Relaxed crystal structures

Mo3Be8Al (R3m), relaxed in r2SCAN:
{"group": "R3m", "cell": {"a": 4.426, "c": 21.874}, "sites": [["Mo", "3a", 0, 0, 0], ["Mo", "3a", 0, 0, 0.124], ["Mo", "3a", 0, 0, 0.4953], ["Be", "3a", 0, 0, 0.3118], ["Be", "3a", 0, 0, 0.8119], ["Be", "9b", 0.1632, 0.8368, 0.3939], ["Be", "9b", 0.1657, 0.8343, 0.8938], ["Al", "3a", 0, 0, 0.6212]]}

Fe4AlGe3 (R3), relaxed in r2SCAN:
{"group": "R3", "cell": {"a": 6.536, "c": 8.349}, "sites": [["Fe", "3a", 0, 0, 0.135], ["Fe", "9b", 0.3405, 0.4302, 0.2644], ["Al", "3a", 0, 0, 0.8374], ["Ge", "9b", 0.9551, 0.2373, 0.3654]]}

VMnFeAl (F-43m), relaxed in r2SCAN:
{"group": "F-43m", "cell": {"a": 5.974}, "sites": [["Al", "4a", 0, 0, 0], ["V", "4b", 0.5, 0.5, 0.5], ["Mn", "4c", 0.25, 0.25, 0.25], ["Fe", "4d", 0.75, 0.75, 0.75]]}

V2Mn4AlSi (P4/mmm), relaxed in r2SCAN:
{"group": "P4/mmm", "cell": {"a": 4.238, "c": 6}, "sites": [["Al", "1a", 0, 0, 0], ["Si", "1d", 0.5, 0.5, 0.5], ["V", "1b", 0, 0, 0.5], ["V", "1c", 0.5, 0.5, 0], ["Mn", "4i", 0, 0.5, 0.253]]}

Mn2CrAl (Fm-3m), relaxed in BEEF-vdW:
{"group": "Fm-3m", "cell": {"a": 5.747}, "sites": [["Al", "4a", 0, 0, 0], ["Cr", "4b", 0.5, 0.5, 0.5], ["Mn", "8c", 0.25, 0.25, 0.25]]}

V2Mn4AlAs (P4/mmm), relaxed in r2SCAN:
{"group": "P4/mmm", "cell": {"a": 4.295, "c": 6.124}, "sites": [["Al", "1a", 0, 0, 0], ["As", "1d", 0.5, 0.5, 0.5], ["V", "1b", 0, 0, 0.5], ["V", "1c", 0.5, 0.5, 0], ["Mn", "4i", 0, 0.5, 0.2467]]}

Mn2MoAl (Fm-3m), relaxed in BEEF-vdW:
{"group": "Fm-3m", "cell": {"a": 5.899}, "sites": [["Al", "4a", 0, 0, 0], ["Mo", "4b", 0.5, 0.5, 0.5], ["Mn", "8c", 0.25, 0.25, 0.25]]}

V3WMn8Al2Si2 (P4/mmm), relaxed in r2SCAN:
{"group": "P4/mmm", "cell": {"a": 6.014, "c": 6.023}, "sites": [["W", "1a", 0, 0, 0], ["V", "1c", 0.5, 0.5, 0], ["V", "2e", 0, 0.5, 0.5], ["Al", "2f", 0, 0.5, 0], ["Si", "1b", 0, 0, 0.5], ["Si", "1d", 0.5, 0.5, 0.5], ["Mn", "8r", 0.2506, 0.2506, 0.2542]]}

V3WMn8Al2Si2 (P4/mmm), relaxed in PBEsol:
{"group": "P4/mmm", "cell": {"a": 5.695, "c": 5.698}, "sites": [["W", "1a", 0, 0, 0], ["V", "1c", 0.5, 0.5, 0], ["V", "2e", 0, 0.5, 0.5], ["Al", "2f", 0, 0.5, 0], ["Si", "1b", 0, 0, 0.5], ["Si", "1d", 0.5, 0.5, 0.5], ["Mn", "8r", 0.2522, 0.2522, 0.258]]}
